Relaxed structures: P63mc ZnO(0001)B on P-6c2 BaTiSi3O9(0001)

8 cells of ZnO(0001)B on 2 of BaTiSi3O9(0001), with [11-20] along [11-20]; the film is strained by +2.6% and +2.6% in the plane and −2.7% along its normal. The learned potential PET-MAD placed the film on the substrate, for up to three pairs of terminations. DFT then relaxed up to 6 Å on each side of the interface, with the rest of the substrate held and the rest of the film rigid, and the same atoms of each slab alone.

The interface (8 Ba, 144 O, 24 Si, 8 Ti and 72 Zn atoms), relaxed in r2SCAN+rVV10:
256
Lattice="6.6303 0 0 0 11.4841 0 0 0 56" pbc="T T F"
O 3.287 9.592 6.959
O 6.511 2.586 7.056
O 5.566 5.208 7.243
Ba 0.018 0.508 8.222
Ti 6.35 3.944 8.162
Ba 3.499 5.801 8.248
Ti 3.304 9.646 8.602
O 0.952 5.213 9.215
O 4.8 3.751 9.313
O 1.562 9.628 9.309
O 4.174 11.181 9.275
O 4.162 8.155 9.354
O 0.729 2.524 9.516
Si 0.567 5.941 10.591
O 5.629 6.492 10.624
Si 3.819 0.321 10.743
O 2.272 0.823 10.749
O 1.503 7.313 10.667
Si 1.152 8.904 10.709
Si 1.607 2.352 10.817
Si 4.476 3.18 10.773
Si 4.982 7.986 10.752
O 6.168 9.096 10.822
O 4.835 1.585 10.889
O 2.867 3.378 10.959
O 5.099 3.976 12.01
O 0.883 5.139 11.958
O 1.754 9.635 12.002
O 4.175 10.841 11.972
O 4.054 8.08 12.051
O 0.744 2.346 12.173
Ba 0 0 13.15
Ti 0 3.828 13.15
Ba 3.315 5.742 13.15
Ti 3.315 9.57 13.15
O 5.883 2.409 14.254
O 1.603 3.89 14.254
O 5.775 5.185 14.254
O 2.568 8.151 14.254
O 4.918 9.633 14.254
O 2.46 10.927 14.254
Si 2.817 0.252 15.596
O 4.362 0.796 15.596
O 1.823 1.566 15.596
Si 5.003 2.313 15.596
Si 2.125 3.176 15.596
O 3.76 3.38 15.596
Si 6.132 5.994 15.596
O 1.047 6.538 15.596
O 5.138 7.308 15.596
Si 1.688 8.056 15.596
Si 5.44 8.918 15.596
O 0.445 9.122 15.596
O 5.883 2.409 16.938
O 1.603 3.89 16.938
O 5.775 5.185 16.938
O 2.568 8.151 16.938
O 4.918 9.633 16.938
O 2.46 10.927 16.938
Ba 0 0 18.042
Ti 0 3.828 18.042
Ba 3.315 5.742 18.042
Ti 3.315 9.57 18.042
O 0.747 2.409 19.146
O 5.028 3.89 19.146
O 0.855 5.185 19.146
O 4.062 8.151 19.146
O 1.713 9.633 19.146
O 4.171 10.927 19.146
Si 3.813 0.252 20.488
O 2.268 0.796 20.488
O 4.807 1.566 20.488
Si 1.627 2.313 20.488
Si 4.505 3.176 20.488
O 2.871 3.38 20.488
Si 0.498 5.994 20.488
O 5.583 6.538 20.488
O 1.492 7.308 20.488
Si 4.942 8.056 20.488
Si 1.19 8.918 20.488
O 6.186 9.122 20.488
O 4.305 10.863 21.726
O 1.697 9.608 21.832
O 0.77 2.464 21.856
O 5.009 3.865 21.87
O 0.823 5.212 21.873
O 4.088 8.152 21.857
Ti 3.323 9.631 22.814
Ti 6.588 3.866 22.917
Ba 6.59 0.051 22.99
Ba 3.237 5.89 23.387
O 2.521 11.273 23.505
O 5.961 2.431 24.171
O 1.396 3.991 24.248
O 5.787 5.155 24.185
O 2.73 8.45 24.181
O 4.718 9.957 24.168
Si 2.859 0.151 25.017
O 3.602 3.344 25.014
O 5.193 7.401 24.99
O 0.293 9.437 25.029
O 1.154 6.969 25.057
Si 6.352 6.247 25.209
O 4.32 0.834 25.326
O 1.787 1.395 25.266
Si 4.87 2.376 25.317
Si 2.03 3.006 25.313
Si 5.368 9.002 25.256
Si 1.694 8.673 25.405
O 2.522 10.297 25.872
O 6.378 5.84 26.841
O 5.21 2.842 26.882
O 1.742 3.293 26.922
O 5.034 9.03 26.895
O 3.345 5.882 27.024
O 1.638 8.473 27.082
O 0.086 0.169 27.291
Zn 0.015 4.009 27.596
Zn 3.516 4.088 27.631
Zn 1.672 6.6 27.617
Zn 4.785 6.986 27.61
Zn 0.189 9.813 27.713
Zn 3.322 9.936 27.676
Zn 1.619 1.149 27.781
O 3.344 0.386 27.888
Zn 5.127 0.969 27.873
O 0.034 4.06 29.519
O 4.995 6.908 29.546
O 3.402 4.003 29.567
O 1.661 6.794 29.581
O 3.337 9.656 29.613
O 0.062 9.687 29.651
O 5.087 1.181 29.836
O 1.612 1.252 29.77
Zn 3.328 0.233 30.116
Zn 0.068 0.144 30.235
Zn 1.7 3.127 30.217
Zn 5.05 3.067 30.229
Zn 3.354 5.92 30.193
Zn 6.617 5.945 30.205
Zn 1.712 8.712 30.204
Zn 5.004 8.809 30.215
O 0.038 0.189 32.176
O 3.353 0.189 32.176
O 1.696 3.06 32.176
O 5.011 3.06 32.176
O 0.038 5.931 32.176
O 3.353 5.931 32.176
O 1.696 8.802 32.176
O 5.011 8.802 32.176
Zn 1.696 1.146 32.716
Zn 5.011 1.146 32.716
Zn 0.038 4.017 32.716
Zn 3.354 4.017 32.716
Zn 1.696 6.888 32.716
Zn 5.011 6.888 32.716
Zn 0.038 9.759 32.716
Zn 3.354 9.759 32.716
O 1.695 1.145 34.706
O 5.01 1.145 34.706
O 0.038 4.016 34.706
O 3.353 4.016 34.706
O 1.695 6.887 34.706
O 5.01 6.887 34.706
O 0.038 9.758 34.706
O 3.353 9.758 34.706
Zn 0.038 0.188 35.247
Zn 3.353 0.188 35.247
Zn 1.695 3.059 35.247
Zn 5.01 3.059 35.247
Zn 0.038 5.93 35.247
Zn 3.353 5.93 35.247
Zn 1.695 8.801 35.247
Zn 5.01 8.801 35.247
O 0.038 0.189 37.237
O 3.353 0.189 37.237
O 1.696 3.06 37.237
O 5.011 3.06 37.237
O 0.038 5.931 37.237
O 3.353 5.931 37.237
O 1.696 8.802 37.237
O 5.011 8.802 37.237
Zn 1.696 1.146 37.777
Zn 5.011 1.146 37.777
Zn 0.038 4.017 37.777
Zn 3.354 4.017 37.777
Zn 1.696 6.888 37.777
Zn 5.011 6.888 37.777
Zn 0.038 9.759 37.777
Zn 3.354 9.759 37.777
O 1.695 1.145 39.767
O 5.01 1.145 39.767
O 0.038 4.016 39.767
O 3.353 4.016 39.767
O 1.695 6.887 39.767
O 5.01 6.887 39.767
O 0.038 9.758 39.767
O 3.353 9.758 39.767
Zn 0.038 0.188 40.308
Zn 3.353 0.188 40.308
Zn 1.695 3.059 40.308
Zn 5.01 3.059 40.308
Zn 0.038 5.93 40.308
Zn 3.353 5.93 40.308
Zn 1.695 8.801 40.308
Zn 5.01 8.801 40.308
O 0.038 0.189 42.298
O 3.353 0.189 42.298
O 1.696 3.06 42.298
O 5.011 3.06 42.298
O 0.038 5.931 42.298
O 3.353 5.931 42.298
O 1.696 8.802 42.298
O 5.011 8.802 42.298
Zn 1.696 1.146 42.838
Zn 5.011 1.146 42.838
Zn 0.038 4.017 42.838
Zn 3.354 4.017 42.838
Zn 1.696 6.888 42.838
Zn 5.011 6.888 42.838
Zn 0.038 9.759 42.838
Zn 3.354 9.759 42.838
O 1.656 1.126 44.827
O 5.051 1.125 44.827
O 0.038 4.02 44.792
O 3.353 4.069 44.827
O 1.736 6.867 44.827
O 4.971 6.868 44.827
O 0.038 9.81 44.827
O 3.354 9.762 44.792
Zn 3.353 0.224 45.297
Zn 1.724 3.047 45.297
Zn 4.983 3.047 45.297
Zn 0.038 5.966 45.297
Zn 1.668 8.789 45.297
Zn 5.039 8.789 45.297
Zn 0.038 0.193 45.617
Zn 3.354 5.935 45.617
O 3.353 0.14 47.255
O 1.65 3.096 47.256
O 5.059 3.095 47.254
O 0.038 5.882 47.255
O 1.744 8.837 47.254
O 4.965 8.838 47.256
Zn 0.039 4.022 47.452
Zn 3.354 9.764 47.452
O 0.042 0.2 47.667
O 3.357 5.942 47.667
Zn 1.872 1.252 48.067
Zn 4.833 1.253 48.065
Zn 3.354 3.816 48.064
Zn 1.518 6.995 48.065
Zn 5.187 6.994 48.067
Zn 0.039 9.558 48.064
O 3.353 2.106 49.06
O 0.038 7.848 49.06

The strained slab of P63mc ZnO(0001)B alone (72 O and 72 Zn atoms), relaxed in r2SCAN+rVV10:
144
Lattice="6.6303 0 0 0 11.4841 0 0 0 35.84" pbc="T T F"
O 0.005 0.208 6.99
O 3.378 0.208 6.989
O 5.006 3.029 6.99
O 0.063 5.95 6.989
O 3.32 5.95 6.99
O 1.691 8.771 6.99
Zn 5.007 1.149 7.419
Zn 1.691 6.891 7.419
Zn 1.692 0.847 7.487
Zn 3.609 4.17 7.488
Zn 6.404 4.17 7.487
Zn 5.007 6.59 7.487
Zn 0.294 9.912 7.488
Zn 3.089 9.912 7.487
O 1.692 1.162 9.43
O 0.047 4.012 9.43
O 3.337 4.012 9.431
O 5.007 6.904 9.43
O 0.022 9.754 9.431
O 3.362 9.754 9.43
O 5.007 1.148 9.473
O 1.692 6.89 9.473
Zn 0.012 0.204 9.997
Zn 3.372 0.203 9.997
Zn 5.007 3.036 9.997
Zn 1.692 3.061 9.998
Zn 0.057 5.946 9.997
Zn 3.327 5.946 9.997
Zn 1.692 8.778 9.997
Zn 5.007 8.803 9.999
O 0.034 0.19 11.975
O 3.35 0.19 11.975
O 1.692 3.061 11.975
O 5.007 3.061 11.975
O 0.034 5.932 11.975
O 3.35 5.932 11.975
O 1.692 8.803 11.975
O 5.007 8.803 11.975
Zn 1.692 1.147 12.515
Zn 5.008 1.147 12.515
Zn 0.035 4.018 12.515
Zn 3.35 4.018 12.515
Zn 1.692 6.889 12.515
Zn 5.008 6.889 12.515
Zn 0.035 9.76 12.515
Zn 3.35 9.76 12.515
O 1.691 1.147 14.505
O 5.006 1.147 14.505
O 0.034 4.018 14.505
O 3.349 4.018 14.505
O 1.691 6.888 14.505
O 5.006 6.888 14.505
O 0.034 9.76 14.505
O 3.349 9.76 14.505
Zn 0.034 0.19 15.046
Zn 3.349 0.19 15.046
Zn 1.691 3.061 15.046
Zn 5.007 3.061 15.046
Zn 0.034 5.931 15.046
Zn 3.349 5.931 15.046
Zn 1.691 8.803 15.046
Zn 5.007 8.803 15.046
O 0.034 0.19 17.036
O 3.35 0.19 17.036
O 1.692 3.061 17.036
O 5.007 3.061 17.036
O 0.034 5.932 17.036
O 3.35 5.932 17.036
O 1.692 8.803 17.036
O 5.007 8.803 17.036
Zn 1.692 1.147 17.576
Zn 5.008 1.147 17.576
Zn 0.035 4.018 17.576
Zn 3.35 4.018 17.576
Zn 1.692 6.889 17.576
Zn 5.008 6.889 17.576
Zn 0.035 9.76 17.576
Zn 3.35 9.76 17.576
O 1.691 1.147 19.566
O 5.006 1.147 19.566
O 0.034 4.018 19.566
O 3.349 4.018 19.566
O 1.691 6.888 19.566
O 5.006 6.888 19.566
O 0.034 9.76 19.566
O 3.349 9.76 19.566
Zn 0.034 0.19 20.107
Zn 3.349 0.19 20.107
Zn 1.691 3.061 20.107
Zn 5.007 3.061 20.107
Zn 0.034 5.931 20.107
Zn 3.349 5.931 20.107
Zn 1.691 8.803 20.107
Zn 5.007 8.803 20.107
O 0.034 0.19 22.098
O 3.35 0.19 22.098
O 1.692 3.061 22.098
O 5.007 3.061 22.098
O 0.034 5.932 22.098
O 3.35 5.932 22.098
O 1.692 8.803 22.098
O 5.007 8.803 22.098
Zn 1.692 1.147 22.637
Zn 5.008 1.147 22.637
Zn 0.035 4.018 22.637
Zn 3.35 4.018 22.637
Zn 1.692 6.889 22.637
Zn 5.008 6.889 22.637
Zn 0.035 9.76 22.637
Zn 3.35 9.76 22.637
O 1.652 1.127 24.626
O 5.047 1.126 24.626
O 0.035 4.021 24.591
O 3.35 4.07 24.626
O 1.732 6.869 24.626
O 4.968 6.869 24.626
O 0.034 9.812 24.626
O 3.35 9.764 24.591
Zn 3.349 0.225 25.096
Zn 1.72 3.048 25.096
Zn 4.979 3.048 25.096
Zn 0.034 5.967 25.096
Zn 1.664 8.79 25.096
Zn 5.036 8.79 25.096
Zn 0.035 0.194 25.416
Zn 3.35 5.936 25.416
O 3.35 0.141 27.054
O 1.646 3.097 27.055
O 5.055 3.096 27.053
O 0.035 5.883 27.054
O 1.74 8.838 27.053
O 4.961 8.839 27.055
Zn 0.035 4.024 27.251
Zn 3.35 9.766 27.251
O 0.038 0.201 27.466
O 3.353 5.943 27.466
Zn 1.868 1.253 27.866
Zn 4.83 1.254 27.864
Zn 3.351 3.817 27.863
Zn 1.515 6.996 27.864
Zn 5.183 6.995 27.866
Zn 0.035 9.559 27.863
O 3.35 2.107 28.859
O 0.035 7.849 28.859

The interface (8 Ba, 144 O, 24 Si, 8 Ti and 72 Zn atoms), relaxed in r2SCAN+rVV10:
256
Lattice="6.6303 0 0 0 11.4841 0 0 0 56" pbc="T T F"
O 0.814 4.383 7.13
O 3.554 8.343 7.062
O 2.045 10.373 7.098
O 0.05 8.93 7.318
O 4.035 0.844 7.483
O 5.469 6.7 7.469
O 1.56 1.617 7.553
O 3.432 3.437 7.601
Si 1.844 8.667 7.593
O 1.502 6.851 7.718
Si 5.13 8.36 7.652
Si 0.216 5.853 7.846
Si 2.491 0.216 7.863
Si 1.742 3.242 7.875
Si 4.442 2.274 8.053
O 5.651 2.464 8.994
O 4.833 9.119 9.125
O 2.113 8.742 9.214
O 6.265 5.265 9.255
O 1.713 3.599 9.428
O 2.567 11.393 9.435
Ba 3.454 5.965 9.864
Ba 0.005 11.218 10.25
Ti 3.322 9.61 10.315
Ti 0.069 3.872 10.465
O 5.024 3.901 11.401
O 4.02 8.14 11.437
O 4.236 10.914 11.442
O 0.674 2.356 11.469
O 0.936 5.13 11.498
O 1.758 9.71 11.514
Si 3.813 0.252 12.774
O 2.268 0.796 12.774
O 4.807 1.566 12.774
Si 1.627 2.313 12.774
Si 4.505 3.176 12.774
O 2.871 3.38 12.774
Si 0.498 5.994 12.774
O 5.583 6.538 12.774
O 1.492 7.308 12.774
Si 4.942 8.056 12.774
Si 1.19 8.918 12.774
O 6.186 9.122 12.774
O 0.747 2.409 14.117
O 5.028 3.89 14.117
O 0.855 5.185 14.117
O 4.062 8.151 14.117
O 1.713 9.633 14.117
O 4.171 10.927 14.117
Ba 0 0 15.22
Ti 0 3.828 15.22
Ba 3.315 5.742 15.22
Ti 3.315 9.57 15.22
O 5.883 2.409 16.325
O 1.603 3.89 16.325
O 5.775 5.185 16.325
O 2.568 8.151 16.325
O 4.918 9.633 16.325
O 2.46 10.927 16.325
Si 2.817 0.252 17.667
O 4.362 0.796 17.667
O 1.823 1.566 17.667
Si 5.003 2.313 17.667
Si 2.125 3.176 17.667
O 3.76 3.38 17.667
Si 6.132 5.994 17.667
O 1.047 6.538 17.667
O 5.138 7.308 17.667
Si 1.688 8.056 17.667
Si 5.44 8.918 17.667
O 0.445 9.122 17.667
O 5.883 2.409 19.009
O 1.603 3.89 19.009
O 5.775 5.185 19.009
O 2.568 8.151 19.009
O 4.918 9.633 19.009
O 2.46 10.927 19.009
Ba 0 0 20.113
Ti 0 3.828 20.113
Ba 3.315 5.742 20.113
Ti 3.315 9.57 20.113
O 0.861 5.268 21.129
O 0.699 2.417 21.222
O 5.097 3.955 21.287
O 4.04 8.123 21.278
O 1.721 9.686 21.278
O 4.183 10.863 21.282
O 2.881 3.363 22.371
Si 3.77 0.283 22.528
O 2.236 0.814 22.516
O 4.815 1.538 22.474
Si 1.609 2.357 22.548
Si 4.488 3.146 22.525
Si 0.562 5.998 22.528
O 5.634 6.538 22.616
O 1.511 7.349 22.567
Si 4.971 8.031 22.572
Si 1.158 8.933 22.565
O 6.167 9.144 22.562
O 1.039 5.095 23.75
O 0.826 2.496 23.924
O 4.881 3.677 23.986
O 4.146 8.211 23.982
O 1.636 9.595 23.989
O 4.05 11.061 23.986
Ti 3.276 9.609 24.812
Ba 6.563 0.317 24.945
Ti 6.475 4.07 24.928
Ba 3.37 5.73 24.998
O 5.872 5.577 25.531
O 6.557 3.199 26.537
O 3.165 9.616 26.603
O 6.45 9.682 26.945
O 1.497 0.808 27
O 4.905 0.864 26.993
O 3.174 3.913 27.025
O 1.535 6.728 26.984
O 4.498 6.861 27.331
Zn 1.64 2.747 27.433
Zn 4.77 2.807 27.427
Zn 6.328 6.138 27.372
Zn 1.364 8.591 27.444
Zn 3.212 0.125 27.501
Zn 4.89 8.699 27.551
Zn 6.499 11.468 27.82
Zn 2.983 5.739 27.883
O 1.494 2.902 29.438
O 4.837 2.908 29.436
O 6.444 5.782 29.385
O 1.506 8.67 29.436
O 3.171 0.031 29.483
O 4.812 8.72 29.537
O 6.488 0.048 29.714
O 3.1 5.757 29.783
Zn 6.481 3.888 30.031
Zn 4.802 6.762 30.034
Zn 1.544 1.027 30.085
Zn 4.798 1.026 30.083
Zn 3.165 3.8 30.076
Zn 1.411 6.758 30.081
Zn 3.139 9.616 30.08
Zn 6.492 9.585 30.103
O 1.492 1.002 32.05
O 4.808 1.002 32.05
O 3.15 3.873 32.05
O 6.465 3.873 32.05
O 1.492 6.744 32.05
O 4.808 6.744 32.05
O 3.15 9.615 32.05
O 6.465 9.615 32.05
Zn 3.15 0.045 32.59
Zn 6.466 0.045 32.59
Zn 1.493 2.916 32.59
Zn 4.808 2.916 32.59
Zn 3.15 5.787 32.59
Zn 6.466 5.787 32.59
Zn 1.493 8.658 32.59
Zn 4.808 8.658 32.59
O 3.149 0.046 34.58
O 6.465 0.046 34.58
O 1.492 2.917 34.58
O 4.807 2.917 34.58
O 3.149 5.788 34.58
O 6.465 5.788 34.58
O 1.492 8.659 34.58
O 4.807 8.659 34.58
Zn 1.492 1.003 35.121
Zn 4.807 1.003 35.121
Zn 3.149 3.874 35.121
Zn 6.465 3.874 35.121
Zn 1.492 6.745 35.121
Zn 4.807 6.745 35.121
Zn 3.149 9.616 35.121
Zn 6.465 9.616 35.121
O 1.492 1.002 37.111
O 4.808 1.002 37.111
O 3.15 3.873 37.111
O 6.465 3.873 37.111
O 1.492 6.744 37.111
O 4.808 6.744 37.111
O 3.15 9.615 37.111
O 6.465 9.615 37.111
Zn 3.15 0.045 37.651
Zn 6.466 0.045 37.651
Zn 1.493 2.916 37.651
Zn 4.808 2.916 37.651
Zn 3.15 5.787 37.651
Zn 6.466 5.787 37.651
Zn 1.493 8.658 37.651
Zn 4.808 8.658 37.651
O 3.149 0.046 39.641
O 6.465 0.046 39.641
O 1.492 2.917 39.641
O 4.807 2.917 39.641
O 3.149 5.788 39.641
O 6.465 5.788 39.641
O 1.492 8.659 39.641
O 4.807 8.659 39.641
Zn 1.492 1.003 40.182
Zn 4.807 1.003 40.182
Zn 3.149 3.874 40.182
Zn 6.465 3.874 40.182
Zn 1.492 6.745 40.182
Zn 4.807 6.745 40.182
Zn 3.149 9.616 40.182
Zn 6.465 9.616 40.182
O 1.492 1.002 42.172
O 4.808 1.002 42.172
O 3.15 3.873 42.172
O 6.465 3.873 42.172
O 1.492 6.744 42.172
O 4.808 6.744 42.172
O 3.15 9.615 42.172
O 6.465 9.615 42.172
Zn 3.15 0.045 42.712
Zn 6.466 0.045 42.712
Zn 1.493 2.916 42.712
Zn 4.808 2.916 42.712
Zn 3.15 5.787 42.712
Zn 6.466 5.787 42.712
Zn 1.493 8.658 42.712
Zn 4.808 8.658 42.712
O 3.11 0.065 44.701
O 6.505 0.066 44.701
O 1.492 2.865 44.701
O 4.808 2.913 44.666
O 3.19 5.808 44.701
O 6.426 5.807 44.701
O 4.808 8.607 44.701
O 1.493 8.655 44.666
Zn 4.807 0.967 45.171
Zn 3.122 3.886 45.171
Zn 6.493 3.886 45.171
Zn 1.492 6.709 45.171
Zn 3.178 9.628 45.171
Zn 6.437 9.628 45.171
Zn 1.493 0.998 45.49
Zn 4.808 6.74 45.49
O 4.808 1.051 47.129
O 3.198 3.838 47.128
O 6.419 3.837 47.13
O 1.492 6.793 47.129
O 3.104 9.579 47.13
O 6.513 9.58 47.128
Zn 4.808 2.911 47.326
Zn 1.493 8.653 47.326
O 1.496 0.991 47.541
O 4.811 6.733 47.541
Zn 1.493 3.117 47.938
Zn 0.011 5.681 47.941
Zn 2.973 5.68 47.939
Zn 4.809 8.859 47.938
Zn 3.326 11.423 47.941
Zn 6.288 11.422 47.939
O 1.492 4.827 48.934
O 4.808 10.569 48.934

The interface (8 Ba, 144 O, 24 Si, 8 Ti and 72 Zn atoms), relaxed in r2SCAN+rVV10:
256
Lattice="6.6303 0 0 0 11.4841 0 0 0 56" pbc="T T F"
O 3.554 8.343 6.79
O 2.045 10.373 6.825
O 0.814 4.383 6.858
O 0.05 8.93 7.045
O 4.035 0.844 7.211
O 5.469 6.7 7.197
O 1.56 1.617 7.281
O 3.432 3.437 7.328
Si 1.844 8.667 7.321
O 1.502 6.851 7.446
Si 5.13 8.36 7.38
Si 2.491 0.216 7.591
Si 1.742 3.242 7.603
Si 0.216 5.853 7.574
Si 4.442 2.274 7.78
O 5.651 2.464 8.721
O 2.113 8.742 8.942
O 4.833 9.119 8.853
O 6.265 5.265 8.983
O 1.713 3.599 9.156
O 2.567 11.393 9.163
Ba 3.454 5.965 9.591
Ti 3.322 9.61 10.043
Ba 0.005 11.218 9.977
Ti 0.069 3.872 10.193
O 5.024 3.901 11.129
O 0.674 2.356 11.196
O 0.936 5.13 11.225
O 4.02 8.14 11.164
O 1.758 9.71 11.242
O 4.236 10.914 11.17
Si 3.813 0.252 12.502
O 2.268 0.796 12.502
O 4.807 1.566 12.502
Si 1.627 2.313 12.502
Si 4.505 3.176 12.502
O 2.871 3.38 12.502
Si 0.498 5.994 12.502
O 5.583 6.538 12.502
O 1.492 7.308 12.502
Si 4.942 8.056 12.502
Si 1.19 8.918 12.502
O 6.186 9.122 12.502
O 0.747 2.409 13.844
O 5.028 3.89 13.844
O 0.855 5.185 13.844
O 4.062 8.151 13.844
O 1.713 9.633 13.844
O 4.171 10.927 13.844
Ba 0 0 14.948
Ti 0 3.828 14.948
Ba 3.315 5.742 14.948
Ti 3.315 9.57 14.948
O 5.883 2.409 16.052
O 1.603 3.89 16.052
O 5.775 5.185 16.052
O 2.568 8.151 16.052
O 4.918 9.633 16.052
O 2.46 10.927 16.052
Si 2.817 0.252 17.394
O 4.362 0.796 17.394
O 1.823 1.566 17.394
Si 5.003 2.313 17.394
Si 2.125 3.176 17.394
O 3.76 3.38 17.394
Si 6.132 5.994 17.394
O 1.047 6.538 17.394
O 5.138 7.308 17.394
Si 1.688 8.056 17.394
Si 5.44 8.918 17.394
O 0.445 9.122 17.394
O 5.883 2.409 18.736
O 1.603 3.89 18.736
O 5.775 5.185 18.736
O 2.568 8.151 18.736
O 4.918 9.633 18.736
O 2.46 10.927 18.736
Ba 0 0 19.84
Ti 0 3.828 19.84
Ba 3.315 5.742 19.84
Ti 3.315 9.57 19.84
O 4.958 3.949 20.85
O 1.701 9.68 20.931
O 4.234 10.853 20.926
O 0.691 2.47 21.012
O 0.857 5.146 21.003
O 3.979 8.124 21.035
O 2.301 0.796 22.05
O 4.837 1.601 22.037
Si 3.85 0.328 22.141
Si 4.526 3.194 22.199
O 1.471 7.341 22.196
Si 1.124 8.93 22.221
O 6.136 9.094 22.211
Si 1.632 2.266 22.301
Si 0.53 6.01 22.308
O 5.594 6.501 22.328
Si 4.938 7.996 22.311
O 2.883 3.346 22.366
O 5.184 3.826 23.507
O 1.656 9.57 23.611
O 4.093 11.13 23.59
O 0.851 2.244 23.71
O 0.941 5.325 23.721
O 4.183 8.134 23.763
Ti 3.31 9.682 24.335
Ti 0.265 3.822 24.632
Ba 3.586 5.229 25.102
O 1.671 3.676 25.833
O 5.716 4.135 25.974
O 3.149 10.108 26.011
Ba 2.068 1.189 26.577
Zn 0.277 4.151 27.481
Zn 3.523 9.689 27.781
O 0.219 2.182 28.502
O 3.415 2.08 28.638
O 1.668 4.945 28.675
O 5.149 4.958 28.725
O 3.44 7.973 28.728
O 1.871 10.772 28.668
O 0.133 7.852 28.789
O 4.989 10.667 28.762
Zn 3.443 5.937 29.145
Zn 0.074 0.184 29.177
Zn 5.055 3.033 29.198
Zn 1.871 3.069 29.374
Zn 0.078 6.033 29.365
Zn 5.22 8.722 29.431
Zn 1.668 8.795 29.357
Zn 3.468 0.307 29.46
O 0.107 0.215 31.163
O 5.095 3.053 31.204
O 3.418 5.943 31.161
O 1.781 3.069 31.306
O 0.109 5.936 31.334
O 1.772 8.836 31.316
O 3.43 0.222 31.375
O 5.088 8.812 31.369
Zn 0.105 2.112 31.827
Zn 1.784 5.006 31.832
Zn 5.063 4.974 31.804
Zn 3.418 7.834 31.831
Zn 1.744 10.747 31.841
Zn 5.11 10.734 31.845
Zn 3.458 2.151 31.866
Zn 0.13 7.846 31.865
O 0.113 2.118 33.813
O 3.428 2.118 33.813
O 1.771 4.989 33.813
O 5.086 4.989 33.813
O 0.113 7.86 33.813
O 3.428 7.86 33.813
O 1.771 10.731 33.813
O 5.086 10.731 33.813
Zn 0.113 0.204 34.354
Zn 3.429 0.204 34.354
Zn 1.771 3.075 34.354
Zn 5.086 3.075 34.354
Zn 0.113 5.946 34.354
Zn 3.429 5.946 34.354
Zn 1.771 8.817 34.354
Zn 5.086 8.817 34.354
O 0.114 0.204 36.344
O 3.429 0.204 36.344
O 1.772 3.075 36.344
O 5.087 3.075 36.344
O 0.114 5.946 36.344
O 3.429 5.946 36.344
O 1.772 8.817 36.344
O 5.087 8.817 36.344
Zn 0.114 2.118 36.884
Zn 3.429 2.118 36.884
Zn 1.772 4.989 36.884
Zn 5.087 4.989 36.884
Zn 0.114 7.86 36.884
Zn 3.429 7.86 36.884
Zn 1.772 10.731 36.884
Zn 5.087 10.731 36.884
O 0.113 2.118 38.874
O 3.428 2.118 38.874
O 1.771 4.989 38.874
O 5.086 4.989 38.874
O 0.113 7.86 38.874
O 3.428 7.86 38.874
O 1.771 10.731 38.874
O 5.086 10.731 38.874
Zn 0.113 0.204 39.415
Zn 3.429 0.204 39.415
Zn 1.771 3.075 39.415
Zn 5.086 3.075 39.415
Zn 0.113 5.946 39.415
Zn 3.429 5.946 39.415
Zn 1.771 8.817 39.415
Zn 5.086 8.817 39.415
O 0.114 0.204 41.406
O 3.429 0.204 41.406
O 1.772 3.075 41.406
O 5.087 3.075 41.406
O 0.114 5.946 41.406
O 3.429 5.946 41.406
O 1.772 8.817 41.406
O 5.087 8.817 41.406
Zn 0.114 2.118 41.945
Zn 3.429 2.118 41.945
Zn 1.772 4.989 41.945
Zn 5.087 4.989 41.945
Zn 0.114 7.86 41.945
Zn 3.429 7.86 41.945
Zn 1.772 10.731 41.945
Zn 5.087 10.731 41.945
O 0.113 2.118 43.936
O 3.428 2.118 43.936
O 1.771 4.989 43.936
O 5.086 4.989 43.936
O 0.113 7.86 43.936
O 3.428 7.86 43.936
O 1.771 10.731 43.936
O 5.086 10.731 43.936
Zn 0.113 0.204 44.477
Zn 3.429 0.204 44.477
Zn 1.771 3.075 44.477
Zn 5.086 3.075 44.477
Zn 0.113 5.946 44.477
Zn 3.429 5.946 44.477
Zn 1.771 8.817 44.477
Zn 5.086 8.817 44.477
O 0.113 0.2 46.424
O 3.429 5.942 46.424
O 3.429 0.2 46.461
O 1.775 3.069 46.46
O 5.085 3.071 46.46
O 0.114 5.943 46.461
O 1.77 8.813 46.46
O 5.09 8.811 46.46
Zn 3.43 2.113 46.929
Zn 0.115 7.855 46.929
Zn 0.114 2.062 47.069
Zn 1.82 5.011 47.074
Zn 5.039 5.014 47.074
Zn 3.429 7.804 47.069
Zn 1.724 10.756 47.074
Zn 5.135 10.754 47.074
O 3.431 2.106 49.025
O 0.114 2.183 49.002
O 1.706 4.937 49.006
O 5.155 4.94 49.005
O 0.116 7.848 49.025
O 3.429 7.925 49.002
O 1.84 10.682 49.005
O 5.021 10.679 49.006
Zn 3.432 0.167 49.232
Zn 1.749 3.074 49.232
Zn 5.11 3.078 49.234
Zn 0.117 5.909 49.232
Zn 1.795 8.82 49.234
Zn 5.064 8.816 49.232
